Relaxed structures: Im-3m W(100) on R-3c AlF3(01-12)

5 cells of W(100) on 2 of AlF3(01-12), with [012] along [20-2-1]; the film is strained by +0.1% and −4.0% in the plane and +1.7% along its normal. The learned potential PET-MAD placed the film on the substrate, for up to three pairs of terminations. DFT then relaxed up to 6 Å on each side of the interface, with the rest of the substrate held and the rest of the film rigid, and the same atoms of each slab alone.

The interface (Al24F72W40), relaxed in r2SCAN+rVV10:
136
Lattice="4.7951 4.9969 0 -4.7951 4.9969 0 0 0 48" pbc="T T F"
F -0.484 1.122 7.26
F -0.484 6.119 7.26
F 1.519 2.048 8.641
F -3.69 4.502 8.586
F 1.105 4.502 8.586
F 1.519 7.045 8.641
Al 0.034 0.986 8.842
Al 0.034 5.983 8.842
Al -2.402 3.463 9.19
Al 2.393 3.463 9.19
F -1.369 4.879 9.303
F 3.426 4.879 9.303
F -0.945 2.482 9.352
F -0.945 7.479 9.352
F 0.468 0.884 10.695
F 0.468 5.881 10.695
F -2.943 3.39 10.835
F 1.852 3.39 10.835
F -1.443 1.811 12.136
F -0.96 4.304 12.133
F 3.835 4.304 12.133
F -1.443 6.808 12.136
Al 0.007 0.793 12.455
Al -2.393 3.288 12.534
Al 2.402 3.288 12.534
Al 0.007 5.79 12.455
F 0.957 2.273 12.852
F -3.354 4.771 12.852
F 1.441 4.771 12.852
F 0.956 7.269 12.852
F -0.484 0.692 14.231
F -1.913 3.191 14.231
F 2.882 3.191 14.231
F -0.485 5.689 14.231
F 1.441 1.61 15.611
F -3.839 4.108 15.611
F 0.956 4.108 15.611
F 1.441 6.607 15.611
Al 0 0.593 15.96
Al -2.398 3.092 15.96
Al 2.398 3.092 15.96
Al 0 5.59 15.96
F -0.956 2.075 16.309
F -1.441 4.573 16.309
F 3.354 4.573 16.309
F -0.956 7.072 16.309
F 1.913 2.993 17.689
F -4.311 5.491 17.689
F 0.484 5.491 17.689
F 1.913 7.99 17.689
F -0.957 3.911 19.068
F -1.441 6.409 19.068
F 3.354 6.409 19.068
F -0.957 8.908 19.068
Al 0 0.395 19.417
Al -2.398 2.894 19.417
Al 2.398 2.894 19.417
Al 0 5.392 19.417
F 0.956 1.877 19.766
F -3.354 4.376 19.766
F 1.441 4.376 19.766
F 0.957 6.874 19.766
F -1.913 2.795 21.146
F -0.484 5.293 21.146
F 4.311 5.293 21.146
F -1.913 7.792 21.146
F 0.944 3.703 22.512
F -3.361 6.205 22.523
F 1.435 6.201 22.509
F 0.939 8.708 22.516
Al -2.41 2.695 22.849
Al -0.007 0.197 22.905
Al 2.39 2.692 22.866
Al -0.003 5.187 22.881
F -0.966 1.687 23.217
F -1.452 4.176 23.216
F 3.338 4.176 23.222
F -0.958 6.676 23.231
F 1.89 2.597 24.599
F -4.347 5.118 24.647
F 0.489 5.07 24.614
F 1.879 7.584 24.564
F -0.966 8.51 25.938
F -0.95 3.495 25.969
F -1.479 5.948 25.955
F 3.321 5.977 25.963
Al -2.384 7.475 26.295
Al 2.37 7.476 26.252
Al -0.018 4.974 26.361
Al 4.758 4.984 26.456
F 0.948 1.502 26.731
F -3.363 3.967 26.657
F 1.436 3.956 26.739
F 0.909 6.473 26.652
F -1.946 2.368 27.932
F -1.7 7.341 27.952
W 0.109 1.415 29.613
W -1.784 5.905 29.631
W -1.023 8.918 29.56
W 0.859 4.508 29.673
W 1.966 7.686 29.759
W 1.916 2.677 31.207
W -0.965 3.666 31.209
W -3.78 4.657 31.19
W 2.863 5.698 31.186
W 0.041 6.694 31.181
W 0.016 1.671 32.809
W 0.971 4.666 32.826
W -1.901 5.696 32.816
W -0.949 8.68 32.805
W 1.935 7.677 32.868
W 1.936 2.683 34.424
W -0.941 3.675 34.421
W -3.812 4.682 34.413
W 2.885 5.678 34.413
W 0.015 6.687 34.414
W 0.016 1.681 36.033
W 0.975 4.68 36.033
W -1.902 5.679 36.033
W 1.934 7.678 36.033
W -0.943 8.677 36.033
W 1.934 2.681 37.609
W -0.943 3.681 37.609
W -3.82 4.68 37.609
W 2.893 5.679 37.609
W 0.016 6.679 37.609
W 0.018 1.683 39.267
W 0.977 4.681 39.267
W -1.9 5.68 39.267
W 1.936 7.679 39.267
W -0.941 8.678 39.267
W 1.942 2.68 40.72
W -0.935 3.679 40.72
W -3.812 4.678 40.72
W 2.901 5.678 40.72
W 0.024 6.677 40.72

The strained slab of Im-3m W(100) alone (W40), relaxed in r2SCAN+rVV10:
40
Lattice="4.7951 4.9969 0 -4.7951 4.9969 0 0 0 25.6" pbc="T T F"
W -0.951 8.802 7.237
W 0.1 1.412 7.258
W 1.105 4.426 7.29
W -1.927 5.916 7.285
W 1.875 7.642 7.335
W -0.93 3.654 8.735
W -3.769 4.63 8.812
W 2.887 5.663 8.797
W 0.036 6.641 8.778
W 1.945 2.641 8.85
W 0.028 1.648 10.42
W 0.986 4.646 10.433
W -1.882 5.638 10.439
W 1.953 7.642 10.445
W -0.927 8.655 10.415
W 1.951 2.646 12.029
W -0.928 3.642 12.027
W -3.794 4.652 12.024
W 2.901 5.645 12.022
W 0.038 6.646 12.025
W 0.033 1.648 13.642
W 0.992 4.646 13.642
W -1.885 5.645 13.642
W 1.951 7.644 13.642
W -0.926 8.643 13.642
W 1.952 2.647 15.218
W -0.926 3.647 15.218
W -3.803 4.646 15.218
W 2.91 5.645 15.218
W 0.034 6.645 15.218
W 0.035 1.649 16.876
W 0.994 4.647 16.876
W -1.883 5.646 16.876
W 1.953 7.645 16.876
W -0.924 8.644 16.876
W 1.959 2.646 18.329
W -0.918 3.645 18.329
W -3.795 4.644 18.329
W 2.918 5.644 18.329
W 0.041 6.643 18.329
